Relaxed structures: amorphous SiO2/HfO2 with an oxide layer of 75% Ge and 25% Tc

Each slab has the added oxide between SiO2 below and HfO2 above. Learned potentials melted, quenched and relaxed it. DFT then relaxed only its middle, for up to 12 steps.

A slab (Ge6Hf24O115Si24Tc2), relaxed in r2SCAN:
171
Lattice="10.5 0 0 0 10.5 0 0 0 30" pbc="T T F"
O 9.89 1.242 5.234
O 2.17 0.05 5.274
O 4.675 0.869 5.3
O 7.197 1.579 5.476
O 4.207 8.718 5.636
O 5.341 3.475 5.755
Si 0.76 0.581 5.927
Si 3.661 10.243 5.904
Si 5.706 1.906 6.019
O 4.379 6.017 6.013
O 2.787 3.875 6.116
Si 8.631 1.666 6.227
Si 4.265 4.461 6.468
Si 4.683 7.5 6.626
O 0.191 9.733 6.633
O 8.65 3.185 6.816
O 0.354 4.46 6.784
O 1.183 1.843 6.852
O 6.298 7.531 6.888
Si 1.56 3.396 7.063
O 8.454 5.859 7.191
Si 9.352 4.511 7.42
O 8.646 0.603 7.469
O 3.704 10.429 7.529
O 5.608 1.663 7.636
Si 7.62 7.162 7.775
O 8.622 8.437 7.772
Si 9.533 9.768 7.776
O 3.813 7.754 7.982
O 4.452 4.374 8.093
Si 4.726 0.668 8.559
O 2.054 3.38 8.609
O 9.582 4.357 9.016
Si 3.225 4.415 9.155
O 7.012 6.837 9.245
O 2.618 5.912 9.326
O 10.128 9.496 9.275
Si 3.253 7.396 9.437
O 3.732 1.4 9.617
O 5.762 10.454 9.644
O 2.071 8.409 9.869
O 1.34 0.437 10.133
Si 0.866 9.414 10.308
O 4.577 7.484 10.383
O 4.01 4.115 10.52
Si 9.671 4.092 10.563
Si 6.189 7.31 10.557
Si 2.621 1.111 10.762
O 9.475 2.526 10.917
O 0.673 4.562 10.916
O 6.863 8.67 11.111
Si 6.455 10.237 11.141
O 8.524 4.928 11.328
O 7.776 0.662 11.409
O 2.224 2.496 11.477
O 6.336 6.168 11.695
Si 3.448 3.483 11.882
O 0.495 9.113 11.888
O 3.118 0.159 11.982
Si 8.601 1.875 12.1
O 1.16 6.708 12.178
Si 1.208 5.122 12.31
O 4.633 2.553 12.454
O 5.603 10.433 12.519
O 2.715 4.657 12.717
Tc 7.165 4.876 12.719
O 7.629 3.018 12.763
Si 0.795 8.006 13.046
Ge 4.281 0.939 13.057
O 9.605 1.428 13.318
O 0.132 4.573 13.386
O 5.733 4.543 13.531
O 8.029 5.68 13.878
O 10.007 7.721 14.023
O 2.067 8.133 14.093
O 3.478 1.481 14.525
O 6.319 1.267 14.623
Si 10.252 1.444 14.8
O 0.964 0.396 14.954
Ge 0.355 4.581 15.099
O 0.185 2.885 15.449
O 1.88 5.402 15.43
Ge 2.074 7.163 15.579
Si 9.74 7.263 15.575
Ge 2.539 0.67 15.781
O 8.966 0.965 15.775
O 7.568 3.4 15.757
O 9.69 5.638 15.843
Tc 7.32 1.76 15.873
O 3.716 9.872 15.937
O 8.292 7.815 16.028
O 0.594 7.769 16.404
O 3.537 7.251 16.488
Ge 7.173 7.145 17.201
Ge 4.124 8.749 17.21
O 2.082 1.381 17.276
O 6.533 1.373 17.338
O 6.656 5.523 17.301
O 5.913 8.497 17.346
O 3.144 9.257 18.572
O 7.989 7.428 18.751
Hf 1.289 1.759 19.109
O 7.752 3.237 19.092
O 0.016 3.4 19.078
O 2.51 3.478 19.123
O 5.25 3.247 19.154
O 2.568 6.678 19.156
O 0.085 6.789 19.211
O 0.413 10.285 19.173
O 7.89 10.377 19.174
Hf 6.443 4.899 19.27
O 5.355 10.373 19.275
O 5.484 6.843 19.39
Hf 1.354 8.415 19.447
Hf 6.618 1.564 19.565
Hf 1.351 5.077 19.626
Hf 6.592 8.74 19.602
O 2.765 1.358 20.431
Hf 3.886 3.28 20.641
Hf 9.147 3.34 20.602
O 7.994 5.226 20.569
Hf 9.14 6.9 20.63
Hf 9.317 10.376 20.625
Hf 3.945 6.765 20.687
Hf 3.917 10.225 20.672
O 0.054 1.632 20.993
O 8.044 1.589 20.997
O 2.691 8.571 20.953
O 8.023 8.592 21.007
O 2.737 5.046 21.077
O 5.244 4.972 21.068
O 10.479 5.056 21.145
O 0.04 8.572 21.082
O 5.239 1.585 21.152
O 5.249 8.6 21.167
O 4.125 3.317 22.781
O 9.375 3.311 22.777
O 4.117 6.826 22.785
O 9.369 6.821 22.777
O 4.115 10.324 22.782
O 9.366 10.321 22.775
O 1.403 3.318 22.969
O 6.652 3.319 22.969
O 1.395 6.82 22.976
O 6.644 6.821 22.979
O 1.393 10.322 22.976
O 6.643 10.32 22.977
Hf 0.281 1.57 23.261
Hf 5.531 1.571 23.264
Hf 0.287 5.066 23.26
Hf 5.535 5.068 23.265
Hf 0.28 8.571 23.262
Hf 5.529 8.572 23.27
Hf 2.868 3.318 24.363
Hf 8.12 3.315 24.36
Hf 2.866 6.821 24.367
Hf 8.119 6.818 24.362
Hf 2.864 10.322 24.366
Hf 8.116 10.319 24.362
O 4.159 1.571 24.738
O 9.409 1.565 24.735
O 4.163 5.069 24.734
O 9.414 5.065 24.728
O 4.158 8.576 24.742
O 9.41 8.57 24.732
O 1.717 1.574 24.791
O 6.969 1.572 24.79
O 1.723 5.068 24.789
O 6.975 5.067 24.79
O 1.717 8.571 24.789
O 6.97 8.57 24.792

A slab (Ge6Hf24O115Si24Tc2), relaxed in r2SCAN:
171
Lattice="10.5 0 0 0 10.5 0 0 0 30" pbc="T T F"
O 2.688 8.373 5.207
O 5.634 8.903 5.246
O 8.114 7.74 5.304
O 8.917 5.226 5.539
O 0.233 7.231 5.528
O 9.83 2.774 5.751
O 2.514 5.866 5.877
Si 4.132 8.754 5.909
O 1.936 1.716 6.027
O 7.098 3.295 5.955
Si 9.237 6.753 5.967
Si 1.753 7.309 6.054
Si 7.04 8.724 6.051
O 4.581 2.198 6.216
O 4.945 4.82 6.197
Si 8.638 3.799 6.252
O 7.721 10.191 6.27
O 3.812 10.216 6.516
O 10.269 0.332 6.623
Si 0.407 1.832 6.578
Si 5.612 3.394 6.62
Si 3.354 1.25 6.728
Si 3.883 5.871 6.772
O 4.424 7.41 6.797
Si 8.854 0.055 7.382
O 9.16 6.843 7.59
O 6.888 8.104 7.572
O 1.863 7.658 7.674
O 8.757 3.938 7.879
O 0.353 2.418 8.117
O 8.46 1.379 8.232
O 5.71 3.415 8.225
O 3.043 1.366 8.296
O 3.432 5.638 8.327
Si 8.254 7.881 8.444
O 9.001 9.326 8.427
Si 9.342 2.672 8.71
Si 2.546 6.866 8.952
O 3.587 7.967 9.464
Si 5.53 3.218 9.827
Si 3.151 1.305 9.909
O 1.561 6.41 10.124
O 8.118 7.706 10.065
O 6.669 2.124 10.199
O 4.128 2.544 10.262
O 9.468 2.869 10.274
O 3.699 10.366 10.42
O 5.678 4.602 10.707
O 1.817 1.449 10.818
Si 3.692 8.814 10.809
O 7.896 10.31 10.788
Si 8.331 8.813 11.272
Si 7.146 1.129 11.367
O 5.142 8.467 11.384
Si 2.058 6.599 11.671
O 2.565 8.163 11.828
Si 9.421 2.84 11.881
O 3.291 5.581 11.922
Ge 4.94 5.132 12.227
O 9.679 8.742 12.167
O 5.875 0.701 12.26
O 8.132 1.982 12.329
Si 1.644 1.583 12.443
O 9.336 4.36 12.352
O 0.152 2.15 12.62
O 0.826 6.198 12.582
O 7.345 8.48 12.556
Si 5.788 8.11 12.802
O 2.674 2.728 12.941
O 5.599 6.531 13.084
Si 10.008 5.512 13.229
O 1.819 0.294 13.396
O 5.159 3.818 13.357
O 8.868 6.59 13.46
Si 5.698 0.315 13.814
Ge 9.089 8.304 13.899
O 5.292 9.225 13.894
Ge 3.925 2.832 14.126
O 9.632 10.21 14.305
O 4.5 1.187 14.464
O 7.01 0.687 14.658
O 0.033 4.982 14.685
O 0.225 7.97 14.888
Hf 1.198 9.843 15.027
O 7.881 8.244 15.196
Ge 8.612 0.749 15.308
O 3.377 3.699 15.521
Ge 0.636 6.342 15.671
O 2.348 6.392 15.688
O 2.79 9.038 15.948
O 9.137 2.19 16.165
O 5.788 3.059 16.247
O 7.881 4.77 16.253
O 5.154 5.834 16.291
O 0.595 0.224 16.63
O 2.917 1.277 16.638
O 5.234 8.513 16.677
Tc 6.256 4.572 16.803
O 8.485 10.241 16.75
Hf 3.607 7.231 16.937
Ge 2.715 2.969 16.986
O 1.109 3.53 17.032
Hf 7.194 8.615 16.993
O 10.284 5.983 17.116
Hf 4.009 10.239 17.113
Hf 9.743 4.003 17.229
O 6.05 0.21 17.492
Hf 9.813 0.633 18.012
O 7.475 7.013 18.067
O 3.491 3.226 18.525
O 6.219 4.449 18.509
O 3.173 6.207 18.506
O 3.368 8.938 18.502
O 7.701 1.719 18.655
O 8.785 4.473 18.925
O 4.318 0.755 19.008
O 10.14 2.372 18.979
O 7.685 9.691 18.961
Tc 6.29 0.62 19.258
O 10.378 9.876 19.444
Hf 7.442 6.019 19.805
O 5.843 2.126 20.228
Hf 8.593 2.793 20.22
O 5.54 6.332 20.186
Hf 3.782 2.468 20.334
Hf 3.656 6.064 20.393
Hf 3.656 9.6 20.407
O 5.699 9.806 20.385
Hf 8.876 9.435 20.56
O 2.728 0.82 20.94
O 7.991 0.776 20.938
O 2.968 4.231 20.946
O 8.088 7.639 20.887
O 7.63 4.324 21.044
O 2.838 7.833 20.962
O 3.933 2.537 22.625
O 9.184 2.529 22.628
O 3.939 6.029 22.626
O 9.188 6.032 22.625
O 3.938 9.527 22.628
O 9.187 9.529 22.627
O 1.408 2.53 22.823
O 6.658 2.531 22.822
O 1.414 6.032 22.817
O 6.663 6.032 22.825
O 1.411 9.531 22.823
O 6.662 9.53 22.819
Hf 2.524 0.781 23.112
Hf 7.775 0.781 23.111
Hf 2.527 4.282 23.11
Hf 7.775 4.281 23.111
Hf 2.53 7.782 23.111
Hf 7.78 7.781 23.112
Hf 5.188 2.531 24.209
Hf 10.438 2.529 24.211
Hf 5.192 6.03 24.211
Hf 10.445 6.031 24.207
Hf 5.195 9.529 24.209
Hf 10.442 9.528 24.211
O 1.088 0.78 24.639
O 3.898 0.786 24.58
O 6.338 0.779 24.634
O 9.147 0.781 24.584
O 1.089 4.281 24.633
O 3.895 4.284 24.586
O 6.337 4.279 24.636
O 9.148 4.284 24.582
O 1.095 7.779 24.634
O 3.903 7.78 24.585
O 6.344 7.782 24.637
O 9.154 7.782 24.585

A slab (Ge6Hf24O115Si24Tc2), relaxed in r2SCAN:
171
Lattice="10.5 0 0 0 10.5 0 0 0 30" pbc="T T F"
O 8.064 9.692 5.22
O 6.904 7.275 5.462
O 8.141 2.042 5.662
O 1.685 6.778 5.731
O 9.667 7.594 5.736
O 1.143 9.414 5.725
O 4.306 6.373 5.858
Si 8.178 8.204 5.926
O 1.596 1.596 6.039
O 2.412 4.269 6.099
Si 8.206 0.493 6.215
Si 0.683 7.931 6.259
O 10.346 3.455 6.414
Si 2.838 5.842 6.385
Si 5.647 7.048 6.514
Si 0.858 0.258 6.607
O 9.749 0.4 6.729
Si 1.409 3.101 6.672
Si 8.802 3.103 6.738
O 8.108 4.556 6.913
O 5.395 8.51 7.243
O 6.993 0.261 7.31
O 7.948 8.412 7.546
O 6.148 6.028 7.662
O 0.767 7.976 7.889
O 2.857 6.079 7.979
Si 6.639 9.309 7.978
O 8.52 2.298 8.135
O 1.36 10.481 8.13
Si 7.375 5.182 8.23
O 1.627 2.932 8.259
O 8.647 5.928 8.939
Si 0.899 9.18 8.98
O 6.852 3.969 9.164
Si 2.621 2.634 9.514
Si 7.71 2.633 9.482
O 3.519 4.006 9.538
Si 3.028 5.546 9.535
O 6.236 9.384 9.51
O 9.893 9.617 9.527
O 3.876 1.608 9.819
O 6.561 1.58 9.833
O 6.717 6.761 10.229
O 4.104 6.494 10.297
O 1.8 8.945 10.316
Si 8.298 6.472 10.412
O 1.434 2.151 10.539
O 1.709 5.389 10.533
O 8.72 2.832 10.737
Si 5.224 1.641 10.75
O 9.231 7.636 10.949
Si 9.301 9.248 10.993
Si 6.25 9.52 11.123
Si 5.425 6.734 11.201
O 8.342 5.343 11.515
O 7.836 9.752 11.469
O 5.346 0.265 11.595
O 5.281 2.881 11.796
O 5.516 8.237 11.816
Si 1.55 9.514 11.849
Si 8.892 3.914 11.936
Si 1.53 4.659 12.006
O 10.442 9.744 12.03
O 2.384 0.376 12.134
Si 1.714 1.884 12.13
O 10.479 4.165 12.183
O 2.463 3.35 12.382
O 5.565 5.606 12.356
Ge 6.016 4.004 12.9
O 1.924 8.371 12.935
O 7.738 3.576 13.095
O 2.053 5.756 13.09
O 0.619 1.781 13.284
O 10.211 6.671 13.574
Si 1.274 7.079 13.622
O 5.212 3.935 14.489
O 9.368 0.461 14.972
O 10.081 3.84 15.039
O 5.663 6.731 15.133
Hf 0.527 1.982 15.246
Hf 10.08 5.692 15.328
O 1.312 7.077 15.281
Ge 4.769 5.272 15.513
O 8.217 6.386 15.673
O 1.692 0.406 15.888
O 1.995 3.034 16.064
O 3.134 5.514 16.114
O 3.459 8.504 16.292
O 7.107 0.542 16.415
Tc 8.73 0.24 16.566
Tc 6.857 6.87 16.705
O 6.586 8.494 16.709
Ge 2.347 7.207 16.808
O 9.791 1.752 16.989
O 9.158 9.075 16.951
Ge 2.477 9.852 16.977
O 5.658 5.394 17.115
O 0.66 5.468 17.14
Ge 1.954 4.178 17.309
O 1.263 8.596 17.519
O 7.805 6.528 18.214
O 3.259 3.994 18.457
O 2.849 6.672 18.456
O 3.365 10.226 18.46
O 8.705 0.312 18.632
O 0.857 3.542 18.765
O 8.76 3.628 18.85
O 5.944 10.26 18.847
O 0.776 0.291 18.901
O 5.48 7.386 18.933
O 5.873 3.785 19.009
Hf 10.145 9.068 18.977
Hf 4.696 5.357 19.146
Hf 9.941 1.941 19.179
Hf 9.955 5.231 19.219
O 0.129 7.117 19.181
Ge 4.816 9.044 19.38
O 8.478 8.755 20.13
Hf 2.244 0.196 20.317
Hf 7.224 0.221 20.324
Hf 7.258 3.567 20.339
Hf 1.964 7.08 20.319
O 3.279 1.851 20.429
Hf 2.281 3.522 20.395
Hf 7.239 7.148 20.362
O 3.365 8.761 20.415
O 8.498 5.535 20.542
O 8.553 1.828 20.593
O 3.281 5.404 20.629
O 0.84 8.942 20.742
O 0.763 1.971 20.816
O 0.767 5.262 20.766
O 5.967 5.503 20.821
O 6.109 1.848 20.871
O 6 8.891 20.894
O 1.925 0.135 22.47
O 7.174 0.141 22.477
O 1.925 3.642 22.471
O 7.18 3.639 22.479
O 1.929 7.138 22.471
O 7.18 7.132 22.476
O 4.649 0.141 22.673
O 9.895 0.138 22.662
O 4.65 3.638 22.664
O 9.901 3.642 22.675
O 4.653 7.138 22.672
O 9.901 7.142 22.667
Hf 0.51 1.888 22.951
Hf 5.765 1.89 22.962
Hf 0.516 5.392 22.956
Hf 5.767 5.387 22.959
Hf 0.514 8.892 22.952
Hf 5.763 8.889 22.959
Hf 3.174 0.138 24.057
Hf 8.428 0.138 24.059
Hf 3.177 3.638 24.055
Hf 8.429 3.639 24.065
Hf 3.177 7.137 24.058
Hf 8.43 7.138 24.06
O 1.878 1.888 24.423
O 7.131 1.892 24.438
O 1.879 5.394 24.433
O 7.132 5.388 24.437
O 1.882 8.89 24.427
O 7.134 8.888 24.429
O 4.319 1.893 24.483
O 9.573 1.884 24.479
O 4.322 5.384 24.478
O 9.575 5.394 24.484
O 4.323 8.888 24.483
O 9.576 8.891 24.48

A slab (Ge6Hf24O115Si24Tc2), relaxed in r2SCAN:
171
Lattice="10.5 0 0 0 10.5 0 0 0 30" pbc="T T F"
O 3.106 8.949 5.169
O 0.48 10.253 5.198
O 5.95 8.423 5.32
O 4.925 0.256 5.649
Si 4.584 9.181 5.847
O 8.492 9.428 5.756
O 8.967 1.576 5.898
Si 1.683 9.349 5.892
O 7.892 6.78 5.995
Si 9.61 0.079 6.076
Si 7.364 8.308 6.164
O 0.907 7.991 6.285
O 6.48 2.259 6.412
O 8.209 4.13 6.588
O 10.202 5.732 6.708
Si 8.014 2.541 6.82
Si 5.309 1.259 6.853
Si 8.597 5.654 6.939
O 3.987 2.076 7.222
O 2.145 10.183 7.204
Si 0.682 6.831 7.364
O 4.511 8.769 7.441
O 10.131 0.107 7.634
O 2.105 6.207 7.735
O 7.072 8.589 7.747
O 5.833 0.377 8.116
Si 1.116 0.447 8.197
O 1.533 2.036 8.182
O 8.243 2.182 8.392
Si 3.064 2.583 8.42
Si 5.747 9.278 8.386
O 3.358 4.165 8.488
O 8.265 6.064 8.489
O 0.012 7.313 8.768
Si 2.675 5.5 9.055
O 4.037 6.319 9.481
O 1.101 10.334 9.675
O 3.374 1.915 9.923
Si 8.538 2.669 9.877
O 5.485 8.699 9.857
Si 8.039 5.629 10.046
O 7.705 4.042 10.116
O 2.942 8.487 10.147
O 1.586 5.569 10.268
Si 4.309 7.667 10.326
O 10.027 3.098 10.414
Ge 0.331 6.832 10.403
O 8.106 1.341 10.681
Si 1.8 9.401 10.786
O 9.354 6.085 10.915
O 6.799 6.282 10.851
O 0.727 8.275 11.349
Si 2.86 1.56 11.448
O 1.506 2.333 11.826
O 4.653 7.196 11.847
O 2.529 10.476 11.756
Si 0.051 2.977 11.964
O 5.09 4.548 11.996
Si 5.761 6.027 12.083
Si 8.024 1.39 12.295
O 3.988 1.981 12.52
O 6.738 2.309 12.521
O 9.416 2.114 12.772
O 0.262 4.357 12.807
O 7.96 10.371 12.816
Ge 5.258 3.076 12.9
O 6.432 6.146 13.543
O 8.307 7.918 13.878
O 3.236 5.819 14.008
Si 7.854 9.451 14.131
O 0.721 6.747 14.183
O 2.999 8.394 14.229
Ge 10.439 5.134 14.325
O 8.735 5.356 14.484
Si 7.649 6.568 14.512
O 5.304 3.384 14.632
Tc 2.402 6.988 14.836
O 6.38 9.441 14.824
O 7.607 2.08 14.939
O 0.116 1.246 15.194
O 8.686 10.102 15.386
Si 6.291 2.701 15.71
O 0.846 4.579 15.693
Ge 9.056 1.65 15.846
O 3.129 0.233 16.032
O 7.093 6.778 16.047
O 1.28 8.639 16.126
O 5.553 1.334 16.344
Hf 1.223 0.282 16.504
O 2.876 6.541 16.516
Hf 6.936 10.12 16.6
O 9.447 7.269 16.73
O 9.356 3.158 16.84
O 6.713 3.528 16.99
Ge 4.223 0.583 17.301
O 8.181 1.06 17.333
Si 7.942 7.223 17.386
O 1.244 2.024 17.497
Hf 0.704 3.841 17.54
Ge 0.351 8.071 17.491
O 7.585 8.742 17.882
O 5.367 9.933 18.002
O 0.161 9.776 18.114
Hf 7.967 2.889 18.446
O 4.72 6.169 18.447
O 3.108 8.421 18.363
O 2.477 4.57 18.54
O 0.951 6.69 18.466
Tc 3.097 6.747 18.541
O 3.304 1.022 18.684
O 7.936 6.286 18.711
O 9.777 4.175 19.171
O 6.642 1.48 19.46
O 6.623 4.091 19.517
O 9.6 1.534 19.596
O 9.837 8.073 19.949
Hf 6.237 9.87 19.996
O 5.974 7.968 20.105
Hf 9.904 10.06 20.084
Hf 6.375 6.062 20.235
Hf 9.8 6.165 20.192
O 2.856 6.548 20.233
Hf 2.829 4.316 20.481
Hf 2.887 1.055 20.575
O 1.595 2.64 20.574
O 4.122 2.702 20.732
Hf 6.173 2.757 20.916
Hf 10.043 2.931 20.913
O 8.048 10.108 20.957
O 1.151 10.437 21.011
O 4.641 10.475 21.041
O 0.857 5.034 21.074
O 4.724 5.117 21.085
O 8.155 5.654 21.135
O 8.136 2.977 21.301
O 2.859 1.332 22.708
O 6.361 1.331 22.712
O 9.861 1.332 22.711
O 2.862 6.583 22.717
O 6.361 6.579 22.715
O 9.864 6.583 22.714
O 2.864 4.056 22.907
O 6.363 4.053 22.908
O 9.864 4.056 22.912
O 2.864 9.304 22.91
O 6.364 9.303 22.906
O 9.862 9.304 22.908
Hf 1.113 5.171 23.199
Hf 4.614 5.17 23.197
Hf 8.114 5.168 23.196
Hf 1.112 10.419 23.193
Hf 4.615 10.417 23.192
Hf 8.114 10.419 23.195
Hf 2.863 2.581 24.294
Hf 6.362 2.581 24.298
Hf 9.863 2.581 24.297
Hf 2.862 7.833 24.302
Hf 6.363 7.832 24.298
Hf 9.862 7.832 24.299
O 1.113 1.286 24.665
O 4.613 1.285 24.662
O 8.114 1.285 24.669
O 1.116 3.726 24.721
O 4.613 3.727 24.722
O 8.112 3.726 24.723
O 1.112 6.537 24.673
O 4.614 6.536 24.67
O 8.113 6.536 24.668
O 1.112 8.98 24.721
O 4.614 8.978 24.722
O 8.111 8.977 24.722

A slab (Ge6Hf24O115Si24Tc2), relaxed in r2SCAN:
171
Lattice="10.5 0 0 0 10.5 0 0 0 30" pbc="T T F"
O 5.563 3.87 5.248
O 8.309 4.967 5.262
O 2.836 3.386 5.482
O 0.028 6.51 5.522
O 0.514 9.245 5.638
O 0.252 3.848 5.746
O 1.137 1.319 5.94
Si 7.028 4.199 5.95
Si 9.777 5.136 5.984
O 6.629 0.207 6.143
Si 4.324 3.213 6.124
O 9.182 0.542 6.162
O 7.637 2.713 6.158
Si 1.472 2.885 6.219
O 4.456 1.588 6.253
O 4.326 9.26 6.302
Si 0.607 7.782 6.352
Si 0.201 0.11 6.473
Si 5.103 0.162 6.694
Si 7.81 1.194 6.658
O 2.194 7.564 6.67
O 6.644 5.121 7.245
Si 3.623 8.075 7.241
O 4.365 4.037 7.547
O 4.559 6.758 7.454
O 9.522 5.233 7.571
O 10.154 7.907 7.675
O 1.792 2.909 7.81
Si 5.218 5.362 8.013
O 0.399 10.289 8.094
O 5.194 0.178 8.302
O 7.838 1.337 8.26
O 3.38 8.829 8.666
O 7.512 6.503 8.844
Si 8.55 5.278 8.899
Si 10.381 8.952 8.907
O 2.805 0.825 9.093
Si 2.195 2.307 9.238
O 8.157 3.697 9.246
Si 3.946 10.224 9.216
Si 7.378 2.299 9.496
O 5.154 5.594 9.589
O 5.855 2.81 9.822
O 1.298 5.364 9.912
O 1.001 8.15 9.891
O 9.232 9.541 9.893
O 0.803 2.125 10.028
O 3.268 3.14 10.126
O 9.274 5.709 10.289
Si 1.657 6.831 10.634
O 7.678 1.23 10.699
O 4.475 10.047 10.721
Si 4.686 3.141 10.917
Si 0.072 5.161 11.035
O 3.252 6.843 10.991
Si 4.721 6.099 11.061
Si 8.652 10.483 11.097
Si 0.271 2.19 11.532
O 10.186 3.72 11.69
O 4.748 4.579 11.749
O 9.857 0.866 11.818
O 5.732 7.196 11.778
O 4.78 1.895 11.988
O 0.712 6.389 11.951
O 7.848 9.401 12.045
Si 4.428 0.315 12.125
O 1.544 2.208 12.541
Ge 6.489 8.505 12.706
O 3.082 0.153 12.973
O 5.405 9.875 13.122
Ge 1.501 2.43 14.234
O 6.952 7.749 14.218
O 1.054 4.112 14.469
Hf 3.591 10.188 14.836
O 0.312 1.318 14.874
O 3.159 8.332 14.985
O 2.996 2.026 15.103
Si 6.9 7.126 15.712
O 1.092 6.763 15.843
O 5.444 2.592 15.863
Ge 1.384 5.075 15.86
O 8.261 6.177 15.938
O 5.628 6.18 16.027
O 5.131 10.164 16.034
O 3.059 4.615 16.294
O 2.128 10.231 16.327
Ge 0.598 0.658 16.468
O 8.035 1.125 16.49
Tc 3.991 2.878 16.649
O 10.079 9.691 16.576
Hf 2.272 8.133 16.729
O 6.965 8.273 16.887
O 0.08 4.684 17.045
O 7.238 3.535 17.302
Ge 9.255 5.881 17.303
O 4.168 8.061 17.487
Ge 5.622 9.272 17.457
O 0.541 1.985 17.575
Hf 4.403 5.935 17.564
O 3.573 1.64 17.688
Tc 7.404 1.945 17.81
Si 10.031 8.963 18.029
O 4.714 3.95 18.099
O 9.498 7.415 18.129
O 6.184 0.518 18.157
O 2.478 6.3 18.241
O 1.138 8.835 18.393
O 8.835 2.04 18.902
O 8.976 5.059 18.856
Hf 0.009 3.437 18.994
O 9.131 9.815 19
O 5.486 6.055 19.26
O 5.567 9.092 19.304
O 1.935 3.703 19.394
O 2.185 0.464 19.524
O 6.482 2.343 19.588
Hf 5.518 4.027 20.166
Hf 5.519 0.592 20.265
Hf 2.102 5.847 20.25
Hf 2.016 9.107 20.308
Hf 9.241 0.627 20.466
O 0.147 2.153 20.55
Hf 9.219 6.449 20.476
O 0.587 7.35 20.459
O 3.347 7.519 20.501
Hf 2.274 2.008 20.602
O 4.26 2.269 20.588
Hf 5.561 7.518 20.612
O 7.531 7.487 20.67
O 0.192 4.888 20.824
O 7.324 0.008 20.956
O 7.198 4.72 20.982
O 3.785 4.857 20.976
O 0.29 9.976 21.026
O 3.89 10.005 21.022
O 2.061 0.914 22.554
O 5.566 0.911 22.553
O 9.064 0.915 22.554
O 2.07 6.164 22.567
O 5.569 6.163 22.567
O 9.071 6.169 22.573
O 2.065 3.637 22.759
O 5.568 3.636 22.756
O 9.067 3.641 22.762
O 2.069 8.884 22.751
O 5.567 8.882 22.752
O 9.068 8.887 22.76
Hf 3.817 4.752 23.047
Hf 0.319 10.003 23.036
Hf 3.818 10.001 23.034
Hf 7.316 10 23.038
Hf 0.318 4.755 23.055
Hf 7.317 4.755 23.053
Hf 2.064 2.162 24.142
Hf 5.565 2.162 24.141
Hf 9.064 2.162 24.143
Hf 2.071 7.418 24.149
Hf 5.568 7.416 24.15
Hf 9.07 7.419 24.156
O 0.313 0.868 24.511
O 3.816 0.869 24.505
O 7.314 0.868 24.51
O 0.325 6.122 24.531
O 3.821 6.121 24.522
O 7.318 6.121 24.528
O 0.315 3.309 24.576
O 3.815 3.31 24.571
O 7.314 3.31 24.575
O 0.322 8.565 24.569
O 3.819 8.566 24.57
O 7.316 8.564 24.571
